Relaxed structures from a DFT study of Fe on Si's site in SiC (P63mc)

They can include metastable forms and reference structures, such as a clean host or a free molecule. Learned potentials proposed many of the starting structures, and made any amorphous part.

A periodic cell (C48FeSi47, charge -2, atomic moments summing to 3.4 μB), relaxed in r2SCAN:
96
Lattice="0 0 10.0772 9.2335 5.3309 0 0 10.6619 0" pbc="T T T"
Si 1.553 2.67 0.017
Si 4.62 2.671 0.004
Si 0.001 5.32 0.006
Si 3.085 5.328 0.004
Si 6.165 5.335 0.006
Si 1.534 7.991 0.004
Si 4.615 8.003 0.008
Si 7.691 7.996 0.03
Si 0.001 10.649 0.02
Si 3.069 10.666 0.006
Si 6.149 10.658 0.006
Si 7.701 13.32 0.006
C 1.66 2.725 1.835
C 0.007 10.533 1.837
C 0 5.324 1.889
C 3.09 5.345 1.889
C 6.159 5.332 1.888
C 1.546 7.971 1.889
C 4.593 7.998 1.892
C 7.581 8.06 1.853
C 3.077 10.661 1.889
C 6.14 10.68 1.891
C 4.642 13.329 1.889
C 7.69 13.309 1.89
Fe 0.015 1.784 2.531
Si 3.072 1.793 2.505
Si 1.548 4.417 2.504
Si 4.621 4.443 2.509
Si 3.074 7.106 2.512
Si 6.164 7.126 2.506
Si 1.517 9.769 2.504
Si 4.608 9.775 2.512
Si 7.68 9.755 2.507
Si 6.156 12.438 2.512
Si 9.232 12.429 2.511
Si 7.721 15.109 2.502
C 3.075 1.781 4.412
C 1.54 4.443 4.41
C 4.615 4.444 4.409
C 3.074 7.11 4.41
C 6.149 7.112 4.413
C 1.531 9.774 4.412
C 4.613 9.774 4.412
C 7.688 9.774 4.413
C 6.153 12.439 4.41
C 9.23 12.438 4.411
C 7.693 15.102 4.409
C 9.22 7.113 4.561
Si 1.512 2.658 5.04
Si 4.613 2.666 5.03
Si 3.074 5.331 5.029
Si 6.161 5.336 5.028
Si 9.224 5.358 5.04
Si 1.536 8.002 5.03
Si 4.617 7.995 5.032
Si 3.068 10.666 5.027
Si 6.157 10.661 5.031
Si 9.231 10.654 5.027
Si 7.692 13.332 5.031
Si 7.706 7.987 5.051
C 1.555 2.674 6.944
C 0.001 5.327 6.922
C 3.081 5.334 6.919
C 6.157 5.331 6.922
C 1.539 7.991 6.919
C 4.611 7.999 6.923
C 7.678 8.006 6.948
C 0 10.642 6.944
C 3.075 10.663 6.921
C 6.151 10.663 6.922
C 4.621 13.327 6.919
C 7.693 13.321 6.921
Si 1.535 0.891 7.564
Si 0.001 3.547 7.567
Si 3.088 3.558 7.56
Si 1.541 6.216 7.556
Si 4.62 6.222 7.555
Si 7.7 6.222 7.566
Si 0.001 8.875 7.561
Si 3.074 8.886 7.556
Si 6.149 8.888 7.566
Si 7.694 11.545 7.556
Si 4.614 11.552 7.556
Si 6.16 14.216 7.556
C 3.099 3.564 9.434
C 0.001 8.863 9.435
C 6.144 8.892 9.444
C 0.003 3.553 9.456
C 1.544 6.214 9.45
C 4.622 6.225 9.451
C 7.696 6.217 9.455
C 3.073 8.886 9.45
C 1.541 11.549 9.45
C 7.694 11.543 9.45
C 4.615 11.554 9.451
C 6.165 14.215 9.451

A periodic cell (C48FeSi47), relaxed in r2SCAN:
96
Lattice="0 0 10.0772 9.2335 5.3309 0 0 10.6619 0" pbc="T T T"
Si 0 5.331 -0.001
Si 3.076 5.33 0
Si 6.157 5.33 0
Si 1.539 7.998 -0.001
Si 4.618 7.996 0
Si 3.078 10.661 -0.001
Si 6.156 10.661 0
Si 4.615 13.325 0
Si 7.694 13.328 0
C 1.544 2.668 1.884
C 4.613 2.664 1.887
C -0.001 5.337 1.887
C 3.075 5.33 1.887
C 6.149 5.328 1.889
C 1.539 7.996 1.887
C 4.615 7.996 1.888
C 7.681 8.003 1.881
C 0 10.647 1.883
C 3.082 10.658 1.887
C 6.156 10.662 1.887
C 7.693 13.326 1.888
Si 1.529 4.447 2.525
Si 4.611 4.439 2.519
Si 7.685 4.445 2.525
Si 3.077 7.108 2.521
Si 6.153 7.099 2.525
Fe 9.229 7.106 2.51
Si 1.548 9.775 2.525
Si 4.619 9.77 2.519
Si 7.701 9.78 2.525
Si 3.078 12.428 2.525
Si 6.154 12.438 2.521
Si 9.231 12.443 2.519
C 1.539 4.447 4.415
C 4.614 4.441 4.413
C 3.078 7.108 4.414
C 6.151 7.106 4.415
C 9.232 7.107 4.428
C 1.542 9.769 4.415
C 4.618 9.772 4.414
C 7.693 9.778 4.415
C 3.082 12.436 4.415
C 6.154 12.439 4.414
C 9.232 12.441 4.413
C 7.69 15.1 4.415
Si 1.542 2.667 5.027
Si 4.617 2.665 5.039
Si 0 5.334 5.04
Si 3.078 5.332 5.039
Si 6.153 5.329 5.04
Si 1.54 7.995 5.038
Si 4.617 7.995 5.039
Si 7.692 7.999 5.028
Si 0 10.657 5.028
Si 3.08 10.66 5.04
Si 6.156 10.663 5.039
Si 7.693 13.326 5.039
C 1.54 2.665 6.922
C 4.617 2.665 6.927
C 0 5.333 6.926
C 3.079 5.333 6.927
C 6.156 5.33 6.926
C 1.54 7.995 6.926
C 4.617 7.996 6.927
C 7.697 7.997 6.923
C 0.001 10.66 6.923
C 3.079 10.66 6.926
C 6.154 10.663 6.927
C 7.693 13.326 6.927
Si 0.002 3.556 7.551
Si 3.079 3.555 7.554
Si 6.155 3.554 7.558
Si 1.54 6.219 7.558
Si 4.619 6.219 7.558
Si 7.696 6.219 7.551
Si 0.001 8.883 7.554
Si 3.079 8.884 7.558
Si 6.158 8.885 7.553
Si 1.541 11.55 7.552
Si 4.616 11.55 7.558
Si 7.695 11.55 7.558
C 0.001 3.556 9.446
C 7.696 6.219 9.446
C 6.156 8.885 9.45
C 1.542 11.55 9.447
C 3.079 3.554 9.451
C 6.156 3.554 9.454
C 1.539 6.22 9.453
C 4.618 6.219 9.454
C 0 8.884 9.45
C 3.079 8.885 9.453
C 4.617 11.55 9.453
C 7.695 11.55 9.453
Si 0 0.006 10.068
Si 1.532 2.662 10.068
Si 7.7 7.993 10.067

A periodic cell (C48FeSi47, atomic moments summing to 1.8 μB), relaxed in r2SCAN:
96
Lattice="0 0 10.0772 9.2335 5.3309 0 0 10.6619 0" pbc="T T T"
Si 0.011 0.023 0.005
Si 6.159 5.335 0.001
Si 1.545 8.001 0.003
Si 4.622 7.999 0.001
Si 7.696 13.332 0.006
C 1.573 2.713 1.808
C 4.612 2.668 1.879
C -0.001 5.338 1.887
C 3.08 5.34 1.88
C 6.153 5.333 1.89
C 1.54 8 1.891
C 4.624 8 1.888
C 7.691 8.016 1.875
C 3.086 10.664 1.883
C 6.16 10.663 1.886
C 7.693 13.323 1.892
C 9.226 15.964 1.907
Fe 0.041 1.795 2.54
Si 3.066 1.778 2.503
Si 4.611 4.445 2.516
Si 7.679 4.441 2.535
Si 1.538 4.451 2.51
Si 3.084 7.112 2.521
Si 6.165 7.102 2.53
Si 1.556 9.777 2.533
Si 4.623 9.773 2.519
Si 7.704 9.784 2.536
Si 6.153 12.439 2.521
Si 9.232 12.441 2.522
C 1.53 4.429 4.406
C 4.61 4.437 4.41
C 3.07 7.102 4.413
C 6.135 7.099 4.418
C 1.534 9.764 4.42
C 4.612 9.77 4.413
C 7.691 9.76 4.427
C 3.075 12.432 4.397
C 6.152 12.431 4.413
C 9.23 12.432 4.417
C 7.682 15.088 4.422
C 9.184 7.062 4.478
Si 1.528 2.643 5.013
Si 3.069 5.324 5.03
Si 6.148 5.322 5.043
Si 1.534 7.991 5.043
Si 4.604 7.994 5.04
Si 3.073 10.659 5.036
Si 6.152 10.656 5.04
Si 9.231 10.655 5.04
Si 4.612 13.32 5.029
Si 7.69 13.317 5.044
Si 7.667 7.977 5.051
Si 9.219 15.966 5.058
C 1.532 2.663 6.91
C 0 5.33 6.926
C 3.076 5.333 6.915
C 6.152 5.328 6.928
C 1.537 7.994 6.932
C 4.612 7.996 6.928
C 7.684 7.998 6.941
C 3.079 10.661 6.922
C 6.155 10.661 6.927
C 4.62 13.324 6.914
C 7.696 13.322 6.932
C 9.23 15.982 6.944
Si 3.082 3.555 7.532
Si 1.539 11.548 7.549
Si 1.54 6.218 7.557
Si 4.615 6.219 7.555
Si 7.692 6.216 7.56
Si 0 8.882 7.569
Si 3.076 8.886 7.559
Si 6.148 8.888 7.562
Si 9.231 8.884 7.551
Si 7.695 11.548 7.56
Si 4.616 11.551 7.554
Si 6.156 14.213 7.556
C 1.549 0.895 9.442
C 0.008 3.561 9.441
C 3.097 3.568 9.416
C 4.623 11.556 9.449
C 6.163 3.559 9.452
C 1.542 6.224 9.452
C 4.623 6.226 9.45
C 7.701 6.222 9.456
C 0.005 8.892 9.469
C 3.083 8.889 9.454
C 6.159 8.891 9.456
C 7.701 11.555 9.455
Si 1.558 2.68 10.038
Si 4.618 2.673 10.066
Si 0.004 5.334 10.075
Si 3.083 5.334 10.067
Si 7.709 8 10.067
Si 3.082 10.667 10.072
Si 6.16 10.668 10.076

A periodic cell (C48FeSi47, atomic moments summing to 3.5 μB), relaxed in r2SCAN:
96
Lattice="0 0 10.0772 9.2335 5.3309 0 0 10.6619 0" pbc="T T T"
Si 4.616 2.668 -0.001
Si 3.079 5.336 0
Si 1.537 7.999 0
Si 3.072 10.667 0.002
Si 7.691 13.324 0.002
C 7.632 8.012 1.828
C 1.596 2.726 1.866
C 0.005 5.335 1.886
C 3.082 5.348 1.887
C 6.148 5.323 1.885
C 1.533 8.002 1.889
C 4.609 8.003 1.883
C 3.07 10.669 1.891
C 6.152 10.654 1.883
C 4.62 13.325 1.887
C 7.686 13.312 1.889
C 9.192 15.92 1.871
Si 3.076 1.785 2.527
Si 4.61 4.442 2.518
Si 1.549 4.457 2.522
Si 3.08 7.114 2.522
Si 6.145 7.094 2.515
Fe 9.23 7.108 2.519
Si 1.538 9.779 2.536
Si 4.612 9.773 2.519
Si 7.707 9.776 2.517
Si 6.154 12.431 2.522
Si 9.228 12.439 2.521
Si 7.671 15.085 2.529
C 1.544 4.442 4.415
C 4.617 4.44 4.413
C 0.002 7.104 4.415
C 3.08 7.107 4.413
C 6.157 7.105 4.409
C 1.54 9.768 4.423
C 4.616 9.773 4.413
C 7.699 9.766 4.41
C 3.085 12.439 4.417
C 6.16 12.434 4.413
C 7.693 15.096 4.419
C 0.024 1.757 4.49
Si 1.551 2.664 5.046
Si 0.006 5.326 5.037
Si 3.081 5.33 5.038
Si 6.157 5.327 5.037
Si 1.542 7.992 5.041
Si 4.618 7.997 5.035
Si 7.699 7.988 5.035
Si 3.078 10.664 5.043
Si 6.158 10.659 5.034
Si 4.622 13.325 5.039
Si 7.698 13.322 5.041
Si 0.002 10.65 5.053
C 1.549 2.67 6.936
C 0.002 5.329 6.924
C 3.081 5.332 6.925
C 6.154 5.329 6.923
C 1.541 7.993 6.928
C 4.615 7.996 6.921
C 7.694 7.996 6.927
C 0.001 10.651 6.941
C 3.078 10.663 6.929
C 6.157 10.662 6.921
C 4.623 13.327 6.925
C 7.697 13.322 6.928
Si 6.151 8.887 7.548
Si 1.539 0.891 7.561
Si 0.006 3.554 7.553
Si 3.087 3.557 7.557
Si 1.542 6.218 7.557
Si 4.619 6.221 7.555
Si 7.694 6.215 7.552
Si 0.002 8.879 7.56
Si 3.078 8.887 7.557
Si 7.697 11.547 7.556
Si 4.619 11.551 7.556
Si 6.16 14.214 7.557
C 3.087 3.563 9.446
C 4.618 6.224 9.449
C 7.688 6.221 9.443
C 6.145 8.892 9.435
C 9.232 8.889 9.445
C 1.534 0.895 9.459
C 6.158 3.555 9.452
C 1.539 6.221 9.452
C 3.074 8.89 9.453
C 7.694 11.549 9.451
C 4.614 11.554 9.453
C 9.232 14.21 9.454
Si 7.687 8.001 10.045
Si 1.539 2.679 10.075
Si 0 5.332 10.075
Si 6.152 5.331 10.074
Si 9.221 5.336 10.066
Si 4.613 8 10.072
Si 6.153 10.662 10.07

A periodic cell (C48FeSi47, charge +2, atomic moments summing to 1.9 μB), relaxed in r2SCAN:
96
Lattice="0 0 10.0772 9.2335 5.3309 0 0 10.6619 0" pbc="T T T"
C 1.525 2.656 1.888
C 4.602 2.66 1.886
C 0 5.344 1.884
C 3.067 5.32 1.886
C 6.144 5.324 1.885
C 1.537 8.007 1.883
C 4.622 7.995 1.884
C 7.692 8.002 1.886
C 0.004 10.66 1.886
C 3.089 10.655 1.883
C 6.162 10.656 1.883
C 7.697 13.334 1.885
Si 4.604 4.435 2.529
Si 7.655 4.438 2.541
Si 1.519 4.479 2.544
Si -0.001 7.123 2.526
Si 3.079 7.108 2.53
Si 6.131 7.076 2.541
Fe 9.225 7.104 2.511
Si 1.583 9.768 2.542
Si 4.63 9.765 2.526
Si 7.711 9.813 2.541
Si 3.101 12.402 2.544
Si 6.157 12.44 2.53
C -0.001 1.777 4.388
C 4.615 4.441 4.417
C 1.538 4.451 4.419
C 0.001 7.109 4.416
C 3.078 7.107 4.417
C 6.146 7.104 4.417
C 1.548 9.766 4.418
C 4.618 9.773 4.416
C 7.693 9.785 4.418
C 3.086 12.434 4.419
C 6.155 12.44 4.417
C 7.687 15.098 4.417
Si 1.579 2.688 5.029
Si 4.625 2.669 5.048
Si 3.085 5.335 5.048
Si 1.54 7.987 5.048
Si 4.609 8 5.047
Si 7.653 8.021 5.027
Si 0.002 10.614 5.027
Si 6.148 10.668 5.048
Si 7.695 13.318 5.047
Si 0 5.34 5.051
Si 6.149 5.327 5.051
Si 3.086 10.656 5.051
C 0.001 0.009 6.911
C 1.531 2.661 6.913
C 0 5.335 6.929
C 3.076 5.33 6.931
C 6.152 5.328 6.929
C 1.541 7.997 6.931
C 4.617 7.994 6.931
C 7.702 7.992 6.911
C 3.082 10.659 6.929
C 6.157 10.663 6.931
C 4.616 13.326 6.931
C 7.694 13.328 6.931
Si 0 3.562 7.54
Si 3.08 3.554 7.549
Si 7.689 6.215 7.539
Si 0.001 8.882 7.546
Si 6.154 8.886 7.546
Si 1.547 11.546 7.54
Si 1.54 6.221 7.56
Si 4.616 6.218 7.56
Si 3.081 8.884 7.56
Si 4.62 11.549 7.56
Si 7.696 11.552 7.56
Si 6.155 14.214 7.56
C 0 3.56 9.441
C 7.69 6.216 9.441
C 1.545 11.547 9.44
C 3.071 3.55 9.46
C 6.151 3.553 9.455
C 1.538 6.224 9.454
C 4.614 6.215 9.454
C 0 8.891 9.456
C 3.083 8.885 9.453
C 6.161 8.882 9.456
C 4.62 11.547 9.454
C 7.698 11.554 9.453
Si 0 0.015 10.028
Si 1.521 2.655 10.029
Si 7.707 7.989 10.029
Si 0 5.341 10.069
Si 3.071 5.333 10.073
Si 6.146 5.325 10.07
Si 1.545 8 10.07
Si 4.616 7.989 10.071
Si 3.087 10.656 10.068
Si 6.162 10.665 10.07
Si 4.615 13.32 10.073
Si 7.689 13.33 10.071

A periodic cell (C48FeSi47, charge -4, atomic moments summing to 2.5 μB), relaxed in r2SCAN:
96
Lattice="0 0 10.0772 9.2335 5.3309 0 0 10.6619 0" pbc="T T T"
Si 1.552 2.674 0.031
Si 4.625 2.675 0.004
Si 0.004 5.318 0.006
Si 3.09 5.333 0.004
Si 6.175 5.342 0.007
Si 1.538 7.992 0.003
Si 4.62 8.008 0.005
Si 7.688 8 0.035
Si 0 10.654 0.034
Si 3.068 10.671 0.006
Si 6.151 10.662 0.003
Si 7.707 13.324 0.005
C 1.657 2.734 1.844
C 7.585 8.052 1.843
C 9.227 15.869 1.843
C 6.162 5.334 1.889
C 3.097 5.351 1.888
C 1.545 7.967 1.887
C 4.591 8.004 1.889
C 3.069 10.664 1.888
C 6.133 10.681 1.887
C 9.231 10.652 1.888
C 4.645 13.334 1.888
C 7.688 13.301 1.888
Fe 0.019 1.785 2.546
Si 3.062 1.797 2.505
Si 1.548 4.418 2.505
Si 4.623 4.446 2.513
Si 3.075 7.109 2.514
Si 6.172 7.132 2.503
Si 7.677 9.741 2.506
Si 1.503 9.774 2.506
Si 4.602 9.776 2.513
Si 6.155 12.436 2.514
Si 9.229 12.425 2.513
Si 7.723 15.107 2.503
C 3.076 1.778 4.41
C 1.538 4.44 4.41
C 4.614 4.441 4.411
C 3.072 7.107 4.411
C 6.151 7.109 4.41
C 1.53 9.768 4.409
C 4.607 9.772 4.411
C 7.686 9.767 4.409
C 6.152 12.434 4.411
C 9.228 12.431 4.411
C 7.693 15.1 4.41
C 9.232 7.107 4.567
Si 1.51 2.649 5.048
Si 4.611 2.662 5.033
Si 3.072 5.327 5.033
Si 6.164 5.335 5.032
Si 9.232 5.361 5.045
Si 1.534 8 5.031
Si 4.619 7.992 5.033
Si 7.721 7.979 5.045
Si 9.228 10.646 5.032
Si 3.062 10.666 5.032
Si 6.157 10.655 5.031
Si 7.692 13.33 5.033
C 3.079 5.333 6.92
C 6.155 5.33 6.924
C 1.536 7.988 6.919
C 4.606 7.996 6.921
C 7.673 8.003 6.95
C 3.071 10.663 6.924
C 6.147 10.663 6.919
C 9.231 10.655 6.924
C 4.62 13.327 6.92
C 7.69 13.318 6.921
C 9.23 15.971 6.949
C 1.554 2.674 6.95
Si 3.072 8.886 7.548
Si 7.693 11.544 7.548
Si 4.614 11.552 7.55
Si 1.53 0.892 7.563
Si 3.088 3.559 7.556
Si 1.54 6.215 7.55
Si 4.62 6.222 7.55
Si 7.7 6.222 7.565
Si -0.001 8.875 7.555
Si 6.146 8.889 7.555
Si 9.232 8.875 7.564
Si 6.161 14.217 7.551
C 3.107 3.57 9.434
C 1.548 6.213 9.448
C 4.631 6.229 9.449
C 0.008 8.862 9.431
C 3.075 8.891 9.447
C 6.139 8.903 9.431
C 7.699 11.544 9.447
C 4.616 11.561 9.448
C 6.172 14.222 9.45
C 1.541 0.894 9.455
C 0.005 3.553 9.455
C 7.705 6.225 9.454

A periodic cell (C48FeSi47, charge -3, atomic moments summing to 2.8 μB), relaxed in r2SCAN:
96
Lattice="0 0 10.0772 9.2335 5.3309 0 0 10.6619 0" pbc="T T T"
Si 1.545 2.669 0.032
Si 4.619 2.673 0.007
Si 3.085 5.329 0.007
Si 6.167 5.338 0.007
Si 1.531 7.988 0.006
Si 4.612 8.004 0.007
Si 7.682 7.999 0.03
Si 9.231 10.645 0.008
Si 3.062 10.668 0.007
Si 6.145 10.659 0.006
Si 7.7 13.319 0.006
Si 9.229 15.981 0.03
C 1.651 2.73 1.846
C 7.585 8.053 1.842
C 9.228 15.87 1.842
C 3.094 5.35 1.89
C 6.16 5.333 1.889
C 1.545 7.97 1.889
C 4.591 8.003 1.889
C 3.069 10.664 1.889
C 6.135 10.679 1.889
C 9.231 10.653 1.89
C 4.643 13.332 1.89
C 7.688 13.302 1.889
Si 3.061 1.799 2.504
Si 1.548 4.417 2.505
Si 4.623 4.446 2.51
Si 3.076 7.108 2.512
Si 6.172 7.131 2.502
Si 7.68 9.741 2.503
Si 1.504 9.777 2.504
Si 4.603 9.778 2.511
Si 6.155 12.437 2.512
Si 9.231 12.426 2.51
Si 7.723 15.107 2.503
Fe 0.01 1.782 2.556
C 3.081 1.782 4.411
C 1.545 4.442 4.412
C 4.623 4.446 4.412
C 0.001 7.103 4.411
C 3.08 7.109 4.411
C 6.157 7.114 4.409
C 1.535 9.771 4.41
C 4.613 9.776 4.412
C 7.69 9.77 4.41
C 6.158 12.439 4.411
C 7.701 15.102 4.41
C 0.003 1.778 4.572
Si 0.002 0.036 5.04
Si 1.515 2.651 5.045
Si 4.615 2.665 5.028
Si 0.001 5.316 5.027
Si 3.077 5.329 5.028
Si 6.173 5.34 5.027
Si 1.54 8.001 5.026
Si 4.623 7.995 5.027
Si 7.727 7.979 5.04
Si 3.066 10.67 5.027
Si 6.16 10.659 5.027
Si 7.697 13.333 5.027
C 4.622 2.669 6.92
C 3.083 5.334 6.919
C 6.159 5.332 6.921
C 1.539 7.988 6.917
C 4.61 7.998 6.919
C 7.675 8.008 6.948
C 0.001 10.639 6.948
C 3.073 10.663 6.922
C 6.149 10.666 6.918
C 9.232 10.657 6.922
C 7.693 13.32 6.919
C 1.556 2.675 6.95
Si 1.532 0.891 7.566
Si 3.086 3.558 7.562
Si 6.162 3.557 7.553
Si 1.54 6.213 7.553
Si 4.622 6.222 7.553
Si 7.703 6.223 7.562
Si 0.002 8.874 7.561
Si 3.072 8.887 7.553
Si 6.148 8.891 7.561
Si 9.232 8.877 7.566
Si 7.694 11.544 7.553
Si 4.612 11.554 7.553
C 3.098 3.565 9.438
C 1.541 6.209 9.449
C 4.622 6.226 9.449
C 0 8.858 9.435
C 3.068 8.887 9.448
C 6.132 8.898 9.435
C 7.691 11.54 9.448
C 4.609 11.557 9.449
C 6.165 14.217 9.449
C 1.535 0.889 9.454
C 7.696 6.22 9.45
C 9.232 8.88 9.455

A periodic cell (C48FeSi47, charge -1, atomic moments summing to 4.2 μB), relaxed in r2SCAN:
96
Lattice="0 0 10.0772 9.2335 5.3309 0 0 10.6619 0" pbc="T T T"
Si 1.55 2.671 0.007
Si 4.62 2.67 0.001
Si 0.001 5.324 0.003
Si 3.084 5.332 0.001
Si 6.162 5.333 0.004
Si 1.536 7.991 0.001
Si 4.612 8.002 0.002
Si 7.684 8.002 0.007
Si 0.001 10.648 0.006
Si 3.072 10.665 0.004
Si 6.149 10.663 0.001
Si 7.697 13.32 0.002
C 1.632 2.718 1.852
C -0.001 5.325 1.889
C 3.089 5.343 1.887
C 6.159 5.333 1.89
C 1.543 7.977 1.887
C 4.598 8.001 1.888
C 7.598 8.052 1.852
C 0 10.551 1.852
C 3.073 10.664 1.889
C 6.141 10.675 1.888
C 4.634 13.331 1.887
C 7.69 13.309 1.888
Si 3.08 1.788 2.511
Si 1.549 4.437 2.511
Si 4.62 4.444 2.514
Si 3.076 7.107 2.516
Si 6.151 7.119 2.512
Fe 9.231 7.107 2.521
Si 1.529 9.763 2.512
Si 4.609 9.776 2.514
Si 7.681 9.77 2.512
Si 6.155 12.438 2.516
Si 9.231 12.431 2.514
Si 7.703 15.095 2.512
C 3.078 1.779 4.413
C 1.542 4.443 4.412
C 4.619 4.444 4.412
C 3.077 7.109 4.411
C 6.153 7.11 4.412
C 1.536 9.771 4.413
C 4.614 9.774 4.412
C 7.691 9.772 4.412
C 6.154 12.437 4.412
C 9.232 12.435 4.412
C 7.694 15.1 4.412
C 9.232 7.108 4.524
Si 1.533 2.663 5.045
Si 4.616 2.665 5.032
Si 0 5.325 5.033
Si 3.079 5.331 5.033
Si 6.16 5.334 5.034
Si 9.232 5.337 5.045
Si 1.538 7.996 5.032
Si 4.617 7.996 5.034
Si 7.699 7.993 5.048
Si 3.073 10.664 5.032
Si 6.156 10.661 5.034
Si 7.694 13.326 5.034
C 1.55 2.671 6.94
C 4.62 2.667 6.921
C 0.001 5.328 6.924
C 3.082 5.335 6.921
C 6.158 5.331 6.925
C 1.539 7.992 6.921
C 4.612 7.999 6.923
C 7.684 8.002 6.943
C 0 10.648 6.94
C 3.075 10.664 6.924
C 6.151 10.664 6.922
C 7.693 13.321 6.922
Si 1.536 0.89 7.564
Si 0.002 3.551 7.564
Si 3.087 3.56 7.558
Si 1.541 6.217 7.555
Si 4.62 6.223 7.556
Si 7.698 6.22 7.564
Si 0 8.875 7.558
Si 3.074 8.886 7.556
Si 6.149 8.889 7.559
Si 7.694 11.546 7.555
Si 4.614 11.553 7.555
Si 6.159 14.216 7.556
C 3.094 3.563 9.44
C 0.001 8.867 9.44
C 6.142 8.893 9.441
C 4.613 11.554 9.45
C 1.538 0.89 9.455
C 0.002 3.551 9.455
C 1.542 6.214 9.45
C 4.623 6.224 9.451
C 7.698 6.221 9.455
C 3.073 8.887 9.45
C 7.694 11.544 9.45
C 6.163 14.217 9.451

A periodic cell (C48FeSi47, charge +1, atomic moments summing to 1 μB), relaxed in r2SCAN:
96
Lattice="0 0 10.0772 9.2335 5.3309 0 0 10.6619 0" pbc="T T T"
C 1.523 2.657 1.87
C 4.602 2.663 1.885
C 0.002 5.34 1.886
C 3.069 5.32 1.885
C 6.147 5.326 1.886
C 1.543 7.996 1.886
C 4.623 7.997 1.887
C 7.694 8.015 1.891
C 0.016 10.654 1.892
C 3.087 10.659 1.885
C 6.157 10.666 1.886
C 7.698 13.332 1.888
Si 4.607 4.437 2.523
Si 7.671 4.445 2.53
Si 1.523 4.457 2.535
Si 0.001 7.117 2.525
Si 3.082 7.103 2.526
Si 6.147 7.086 2.53
Fe 9.223 7.103 2.506
Si 1.573 9.765 2.537
Si 4.625 9.77 2.524
Si 7.703 9.806 2.537
Si 3.082 12.417 2.534
Si 6.154 12.444 2.526
C 1.538 4.447 4.416
C 4.615 4.441 4.415
C 0 7.107 4.417
C 3.077 7.106 4.417
C 6.143 7.104 4.413
C 9.225 7.104 4.401
C 1.543 9.769 4.42
C 4.616 9.774 4.416
C 7.692 9.779 4.42
C 3.082 12.435 4.416
C 6.155 12.439 4.417
C 7.685 15.096 4.413
Si 1.555 2.674 5.022
Si 4.62 2.667 5.043
Si 0 5.334 5.047
Si 3.08 5.332 5.043
Si 6.15 5.328 5.045
Si 1.539 7.991 5.045
Si 4.611 7.999 5.043
Si 7.666 8.004 5.028
Si 3.081 10.66 5.047
Si 6.151 10.664 5.045
Si 7.695 13.321 5.044
Si 9.226 15.964 5.028
C 0 0.004 6.917
C 1.536 2.663 6.913
C 0 5.332 6.929
C 3.079 5.333 6.928
C 6.154 5.33 6.927
C 1.54 7.995 6.931
C 4.617 7.996 6.93
C 7.697 7.994 6.916
C 3.08 10.661 6.929
C 6.156 10.663 6.931
C 4.62 13.327 6.928
C 7.695 13.327 6.93
Si 0.001 3.555 7.544
Si 3.08 3.554 7.546
Si 7.692 6.218 7.546
Si 1.542 11.55 7.544
Si 1.54 6.219 7.56
Si 4.617 6.22 7.559
Si 0.002 8.884 7.553
Si 3.08 8.885 7.56
Si 6.156 8.886 7.552
Si 4.618 11.551 7.56
Si 7.696 11.551 7.56
Si 6.157 14.215 7.559
C 3.079 3.554 9.448
C 7.692 6.218 9.444
C 9.232 8.889 9.442
C 1.543 11.547 9.442
C 6.155 3.554 9.455
C 1.539 6.221 9.454
C 4.617 6.218 9.455
C 0.003 8.89 9.458
C 3.083 8.886 9.454
C 6.161 8.884 9.457
C 4.619 11.549 9.454
C 7.698 11.553 9.455
Si 1.53 2.66 10.037
Si -0.001 0.014 10.051
Si 0.001 5.335 10.073
Si 3.074 5.331 10.073
Si 6.151 5.328 10.073
Si 1.545 7.998 10.075
Si 4.618 7.993 10.075
Si 7.705 7.989 10.051
Si 3.083 10.66 10.072
Si 6.16 10.665 10.075
Si 4.615 13.323 10.072
Si 7.692 13.329 10.076

A periodic cell (C48FeSi47, charge +1, atomic moments summing to 2.8 μB), relaxed in r2SCAN:
96
Lattice="0 0 10.0772 9.2335 5.3309 0 0 10.6619 0" pbc="T T T"
Si 1.546 8.002 -0.001
Si 7.693 13.33 0.002
C 1.566 2.701 1.832
C 4.612 2.664 1.882
C 0.004 5.343 1.883
C 3.079 5.336 1.882
C 6.151 5.326 1.889
C 1.539 8.006 1.888
C 4.622 8 1.887
C 7.673 8.017 1.873
C 3.083 10.661 1.885
C 6.16 10.657 1.885
C 7.694 13.326 1.889
C 9.223 15.957 1.897
Fe 0.014 1.785 2.523
Si 4.609 4.441 2.522
Si 7.667 4.432 2.544
Si 1.535 4.463 2.515
Si 3.083 7.111 2.527
Si 6.144 7.086 2.538
Si 1.567 9.771 2.545
Si 4.623 9.77 2.524
Si 7.713 9.803 2.535
Si 3.083 12.428 2.518
Si 6.157 12.437 2.527
Si 9.232 12.448 2.524
C 1.535 4.44 4.405
C 4.612 4.438 4.413
C 3.072 7.104 4.415
C 6.141 7.101 4.42
C 9.199 7.07 4.446
C 1.538 9.765 4.425
C 4.612 9.77 4.416
C 7.691 9.772 4.418
C 3.076 12.434 4.406
C 6.151 12.432 4.415
C 9.23 12.436 4.416
C 7.681 15.089 4.425
Si 1.55 2.668 5.018
Si 0 5.33 5.041
Si 3.077 5.328 5.037
Si 6.147 5.323 5.048
Si 1.536 7.988 5.046
Si 4.606 7.995 5.044
Si 7.662 7.997 5.041
Si 3.077 10.659 5.044
Si 6.149 10.659 5.044
Si 4.617 13.324 5.037
Si 7.69 13.315 5.047
Si 9.221 15.955 5.05
C 1.532 2.66 6.911
C 0.001 5.332 6.924
C 3.076 5.332 6.921
C 6.152 5.328 6.929
C 1.538 7.995 6.932
C 4.614 7.995 6.93
C 7.693 7.994 6.926
C 3.079 10.661 6.927
C 6.155 10.66 6.929
C 4.617 13.323 6.921
C 7.694 13.322 6.933
C 9.231 15.986 6.933
Si 0 3.558 7.543
Si 3.084 3.557 7.541
Si 1.54 11.546 7.547
Si 1.54 6.219 7.558
Si 4.616 6.218 7.558
Si 7.691 6.214 7.551
Si -0.001 8.881 7.56
Si 3.078 8.885 7.559
Si 6.153 8.885 7.554
Si 4.618 11.549 7.557
Si 7.696 11.548 7.559
Si 6.155 14.213 7.558
C 1.547 0.896 9.444
C 0.009 3.563 9.437
C 3.089 3.562 9.432
C 7.695 6.223 9.449
C 6.16 3.556 9.453
C 1.542 6.226 9.453
C 4.621 6.224 9.452
C 0.004 8.89 9.464
C 3.084 8.889 9.454
C 6.162 8.887 9.456
C 4.621 11.552 9.452
C 7.7 11.554 9.453
Si 1.549 2.678 10.039
Si 7.714 7.999 10.043
Si 0.005 0.021 10.053
Si 4.618 2.667 10.068
Si 0.004 5.339 10.07
Si 3.081 5.335 10.069
Si 6.154 5.33 10.075
Si 4.62 7.996 10.076
Si 3.083 10.664 10.072
Si 6.162 10.667 10.073
